Relaxed surfaces of PtIrP4 (Pbca)

Miller indices refer to the conventional cell with roughly a = 22.2 Å, b = 5.8 Å, c = 5.8 Å. A slab's termination, or an adsorbate's site, needn't be the most stable one. Unless it was free, the lattice is the bulk crystal's, which may come from another functional.

A (100) slab (8 Ir, 32 P and 8 Pt atoms), relaxed in r2SCAN with the first 24 atoms held:
48
Lattice="5.7615 0 0 0 5.7707 0 0 0 34.9379" pbc="T T F"
P 0.058 0.667 12.881
P 2.939 2.218 12.881
Ir 3.582 0.002 13.538
Ir 0.701 2.883 13.538
P 4.289 3.608 13.93
P 1.409 5.048 13.93
P 4.353 0.723 15.619
P 1.472 2.163 15.619
Ir 5.06 2.888 16.011
Ir 2.179 5.768 16.011
P 2.823 3.552 16.668
P 5.703 5.104 16.668
P 2.808 0.626 18.27
P 5.689 2.26 18.27
Pt 5.07 0 18.909
Pt 2.189 2.885 18.909
P 4.43 3.527 19.527
P 1.549 5.129 19.527
P 4.43 0.642 21.131
P 1.549 2.244 21.131
Pt 2.189 0 21.75
Pt 5.07 2.886 21.75
P 2.808 3.511 22.389
P 5.689 5.145 22.389
P 5.583 0.699 7.245
P 2.702 2.187 7.245
Pt 3.455 0.044 7.939
Pt 0.574 2.842 7.939
P 4.072 3.517 8.342
P 1.191 5.139 8.342
P 4.196 0.641 10.032
P 1.315 2.244 10.032
Pt 3.548 2.896 10.633
Pt 0.667 5.76 10.633
P 0.044 3.521 11.273
P 2.925 5.135 11.273
P 2.862 0.67 23.987
P 5.743 2.216 23.987
Ir 5.088 0.004 24.624
Ir 2.207 2.881 24.624
P 4.384 3.613 24.996
P 1.503 5.043 24.996
P 4.47 0.737 26.886
P 1.59 2.148 26.886
Ir 3.785 2.944 27.052
Ir 0.904 5.713 27.052
P 0.113 3.58 27.603
P 2.994 5.076 27.603

A (100) slab (8 Ir, 32 P and 8 Pt atoms), relaxed in r2SCAN:
48
Lattice="5.7615 0 0 0 5.7707 0 0 0 34.9362" pbc="T T F"
P 4.413 0.71 7.219
P 1.532 2.176 7.219
Pt 0.78 0.047 7.928
Pt 3.661 2.839 7.928
P 0.18 3.508 8.339
P 3.061 5.148 8.339
P 0.016 0.669 10.022
P 2.897 2.217 10.022
Ir 0.674 2.888 10.666
Ir 3.554 5.768 10.666
P 4.266 3.611 11.05
P 1.385 5.045 11.05
P 4.305 0.717 12.762
P 1.424 2.168 12.762
Ir 2.13 0.003 13.152
Ir 5.01 2.882 13.152
P 2.775 3.554 13.807
P 5.656 5.102 13.807
P 2.756 0.626 15.409
P 5.637 2.26 15.409
Pt 5.016 0 16.047
Pt 2.136 2.886 16.047
P 4.376 3.527 16.666
P 1.496 5.129 16.666
P 4.376 0.642 18.27
P 1.496 2.244 18.27
Pt 2.136 0 18.889
Pt 5.016 2.885 18.889
P 2.756 3.511 19.527
P 5.637 5.145 19.527
P 2.775 0.669 21.129
P 5.656 2.217 21.129
Ir 2.13 2.888 21.784
Ir 5.01 5.768 21.784
P 4.305 3.602 22.174
P 1.424 5.054 22.174
P 4.266 0.726 23.886
P 1.385 2.159 23.886
Ir 0.674 0.003 24.27
Ir 3.554 2.883 24.27
P 0.016 3.554 24.914
P 2.897 5.102 24.914
P 0.18 0.622 26.597
P 3.061 2.263 26.597
Pt 0.78 2.932 27.008
Pt 3.661 5.724 27.008
P 4.413 3.595 27.717
P 1.532 5.061 27.717

A (001) slab (16 Ir, 64 P and 16 Pt atoms), relaxed in r2SCAN:
96
Lattice="5.7707 0 0 0 22.22 0 0 0 25.7268" pbc="T T F"
P 5.034 1.959 7.356
P 2.156 3.386 7.412
P 5.041 7.724 7.412
P 2.149 9.151 7.356
Ir 2.917 1.279 7.943
Ir 0.032 9.831 7.943
Pt 0.009 4.1 7.986
Pt 2.894 7.01 7.986
P 0.719 0.715 8.402
P 3.528 4.753 8.432
P 0.643 6.357 8.432
P 3.605 10.395 8.402
P 0.742 11.914 8.581
P 3.628 21.416 8.581
P 3.65 15.934 8.711
P 0.765 17.396 8.711
Ir 2.835 12.396 9.331
Ir 5.72 20.934 9.331
Pt 0.004 15.29 9.42
Pt 2.889 18.04 9.42
P 5.085 13.02 9.838
P 2.276 14.618 9.803
P 5.162 18.712 9.803
P 2.2 20.31 9.838
P 3.562 1.885 10.086
P 0.66 3.474 10.147
P 3.545 7.636 10.147
P 0.677 9.225 10.086
Ir 0.002 1.271 10.747
Pt 2.911 4.143 10.721
Pt 0.026 6.967 10.721
Ir 2.888 9.839 10.747
P 5.153 4.758 11.337
P 2.267 6.352 11.337
P 2.151 0.84 11.415
P 5.037 10.27 11.415
P 2.15 11.937 11.415
P 5.035 21.393 11.415
P 5.078 15.871 11.535
P 2.193 17.459 11.535
Ir 5.75 12.352 12.145
Pt 2.851 15.23 12.142
Pt 5.736 18.101 12.142
Ir 2.864 20.979 12.145
P 0.603 14.59 12.732
P 3.488 18.74 12.732
P 3.526 12.998 12.777
P 0.64 20.332 12.777
P 5.131 1.888 12.949
P 2.245 9.222 12.949
P 2.282 3.48 12.995
P 5.168 7.63 12.995
Ir 2.906 1.242 13.582
Pt 0.035 4.12 13.585
Pt 2.92 6.99 13.585
Ir 0.021 9.869 13.582
P 3.578 4.761 14.191
P 0.693 6.349 14.191
P 0.736 0.827 14.312
P 3.621 10.283 14.312
P 0.734 11.95 14.312
P 3.619 21.38 14.312
P 3.503 15.868 14.39
P 0.618 17.462 14.39
Ir 2.883 12.381 14.979
Pt 5.745 15.253 15.006
Pt 2.86 18.077 15.006
Ir 5.769 20.949 14.979
P 5.094 12.995 15.641
P 2.226 14.584 15.579
P 5.111 18.746 15.579
P 2.209 20.335 15.641
P 3.571 1.91 15.889
P 0.609 3.508 15.924
P 3.494 7.602 15.924
P 0.685 9.2 15.889
Pt 2.882 4.18 16.307
Pt 5.767 6.93 16.307
Ir 0.051 1.286 16.395
Ir 2.936 9.824 16.395
P 5.006 4.824 17.016
P 2.121 6.286 17.016
P 2.143 0.804 17.146
P 5.028 10.306 17.146
P 2.166 11.825 17.325
P 5.128 15.863 17.294
P 2.243 17.467 17.294
P 5.051 21.505 17.325
Pt 2.877 15.21 17.741
Pt 5.762 18.12 17.741
Ir 5.739 12.389 17.783
Ir 2.854 20.941 17.783
P 0.73 14.496 18.315
P 3.615 18.834 18.315
P 3.622 13.069 18.371
P 0.737 20.261 18.371

A (010) slab (16 Ir, 64 P and 16 Pt atoms), relaxed in r2SCAN:
96
Lattice="5.7615 0 0 0 22.22 0 0 0 24.4214" pbc="T T F"
P 1.499 10.285 7.074
P 1.382 21.395 7.074
P 5.752 2.009 7.29
P 1.488 4.846 7.335
P 5.738 7.714 7.298
P 2.89 13.119 7.29
P 1.392 15.956 7.335
P 2.904 18.824 7.298
Ir 2.131 1.185 7.978
Pt 2.142 6.963 8.041
Ir 5.13 9.887 8.001
Ir 0.75 12.295 7.978
Pt 0.739 18.073 8.041
Ir 3.512 20.997 8.001
Pt 5.117 4.132 8.067
Pt 3.525 15.242 8.067
P 2.796 3.498 8.476
P 4.436 6.39 8.466
P 2.842 9.239 8.474
P 0.085 14.608 8.476
P 4.207 17.5 8.466
P 0.039 20.349 8.474
P 4.367 0.862 8.572
P 4.275 11.972 8.572
P 1.466 0.82 10.039
P 1.415 11.93 10.039
P 5.694 9.194 10.078
P 2.949 20.304 10.078
P 5.686 3.452 10.185
P 1.539 6.316 10.153
P 2.957 14.562 10.185
P 1.342 17.426 10.153
Ir 5.055 1.209 10.783
Pt 2.197 4.094 10.779
Pt 5.049 6.952 10.761
Ir 2.176 9.847 10.754
Ir 3.588 12.319 10.783
Pt 0.684 15.204 10.779
Pt 3.594 18.062 10.761
Ir 0.705 20.957 10.754
P 2.833 1.86 11.42
P 4.418 4.732 11.395
P 2.799 7.599 11.375
P 0.048 12.97 11.42
P 4.225 15.842 11.395
P 0.082 18.709 11.375
P 4.347 10.233 11.487
P 4.296 21.343 11.487
P 1.466 10.233 12.935
P 1.415 21.343 12.935
P 5.714 1.86 13.001
P 1.537 4.732 13.026
P 5.68 7.599 13.046
P 2.928 12.97 13.001
P 1.344 15.842 13.026
P 2.962 18.709 13.046
Ir 2.174 1.209 13.638
Pt 5.078 4.094 13.643
Ir 0.707 12.319 13.638
Pt 3.565 15.204 13.643
Pt 2.168 6.952 13.661
Ir 5.057 9.847 13.668
Pt 0.713 18.062 13.661
Ir 3.585 20.957 13.668
P 2.805 3.452 14.236
P 0.076 14.562 14.236
P 4.42 6.316 14.268
P 2.813 9.194 14.343
P 4.223 17.426 14.268
P 0.068 20.304 14.343
P 4.347 0.82 14.382
P 4.295 11.93 14.382
P 1.486 0.862 15.85
P 1.395 11.972 15.85
P 5.676 3.498 15.946
P 5.723 9.239 15.948
P 2.966 14.608 15.946
P 2.92 20.349 15.948
P 1.555 6.39 15.956
P 1.326 17.5 15.956
Ir 5.012 1.185 16.444
Pt 2.236 4.132 16.354
Pt 5.022 6.963 16.381
Ir 2.25 9.887 16.42
Ir 3.63 12.295 16.444
Pt 0.645 15.242 16.354
Pt 3.62 18.073 16.381
Ir 0.631 20.997 16.42
P 2.872 2.009 17.131
P 4.369 4.846 17.086
P 2.857 7.714 17.124
P 0.009 13.119 17.131
P 4.273 15.956 17.086
P 0.024 18.824 17.124
P 4.38 10.285 17.347
P 4.263 21.395 17.347

A (101) slab (16 Ir, 64 P and 16 Pt atoms), relaxed in r2SCAN with the first 39 atoms held:
96
Lattice="5.7707 0 0 0 22.9549 0 0 0 26.7216" pbc="T T F"
Pt 2.886 19.127 11.126
P 5.048 11.029 11.196
P 3.608 22.491 11.258
P 0.723 1.187 11.62
P 2.163 12.649 11.682
Pt 0 4.551 11.752
Ir 0.002 21.934 11.844
P 5.145 19.589 11.886
P 5.145 8.076 12.026
P 2.218 21.137 12.302
P 2.218 9.63 12.414
P 3.527 4.99 12.527
Pt 2.886 7.302 12.465
Ir 5.768 12.851 12.465
P 5.129 16.413 12.737
P 0.642 6.542 12.929
P 2.244 17.965 13.14
Ir 0.002 10.104 13.202
Pt 2.885 15.653 13.201
P 3.552 13.325 13.252
P 3.552 1.818 13.365
P 0.626 14.879 13.64
Ir 5.768 1.021 13.822
P 0.626 3.366 13.78
Pt 0 18.404 13.914
P 3.608 10.306 13.985
P 5.048 21.768 14.046
P 2.163 0.464 14.409
Pt 2.885 3.828 14.54
P 0.723 11.926 14.47
Ir 2.883 21.211 14.632
P 3.511 18.866 14.674
P 3.511 7.352 14.814
P 0.667 20.414 15.09
P 0.667 8.907 15.203
P 5.129 4.267 15.315
Pt 0 6.579 15.254
Ir 2.888 12.127 15.253
P 3.527 15.69 15.526
P 5.03 17.614 7.28
P 2.144 19.206 7.608
Pt 2.874 17.009 7.88
P 3.625 3.215 7.989
P 0.686 16.147 8.233
Ir 5.742 2.412 8.385
P 0.741 4.593 8.37
P 5.019 0.226 8.464
Pt 0.013 19.611 8.451
P 2.167 1.734 8.674
P 0.662 13.8 8.653
P 3.503 20.245 9
Pt 2.889 5.159 9.102
Ir 2.934 22.513 9.089
P 3.625 8.836 9.387
P 0.671 21.78 9.409
P 5.145 5.698 9.684
P 0.743 10.265 9.72
Pt 0.005 8.004 9.805
Ir 2.763 13.792 9.812
P 3.555 17.121 10.042
P 2.267 7.263 10.076
P 5.06 14.039 10.423
P 0.671 18.662 10.427
Ir 2.857 10.716 10.519
Pt 0.009 16.376 10.506
P 5.092 2.516 10.595
P 2.249 15.634 10.906
P 2.249 4.036 11.045
Ir 2.888 1.741 11.089
P 2.238 5.824 15.693
Pt 0.017 14.932 15.868
Ir 2.867 9.356 15.955
P 5.086 12.621 16.036
P 0.617 17.241 15.967
P 5.096 1.083 16.229
P 2.191 14.188 16.369
Ir 2.834 0.358 16.558
P 2.302 2.639 16.645
Pt 2.877 17.746 16.578
P 5.06 9.543 16.807
P 3.594 21.131 16.979
Pt 0.029 3.176 17.206
P 0.753 22.661 17.192
P 2.125 11.169 17.293
P 5.027 18.278 17.343
Ir 0.021 20.476 17.3
P 5.214 6.54 17.64
P 2.138 19.672 17.734
Pt 2.931 5.849 17.893
Ir 5.66 11.387 17.854
P 2.237 8.202 18.015
P 3.669 3.611 18.062
P 0.808 5.033 18.439
Ir 5.711 8.5 18.633
P 3.562 11.294 18.975
P 3.572 9.124 19.559
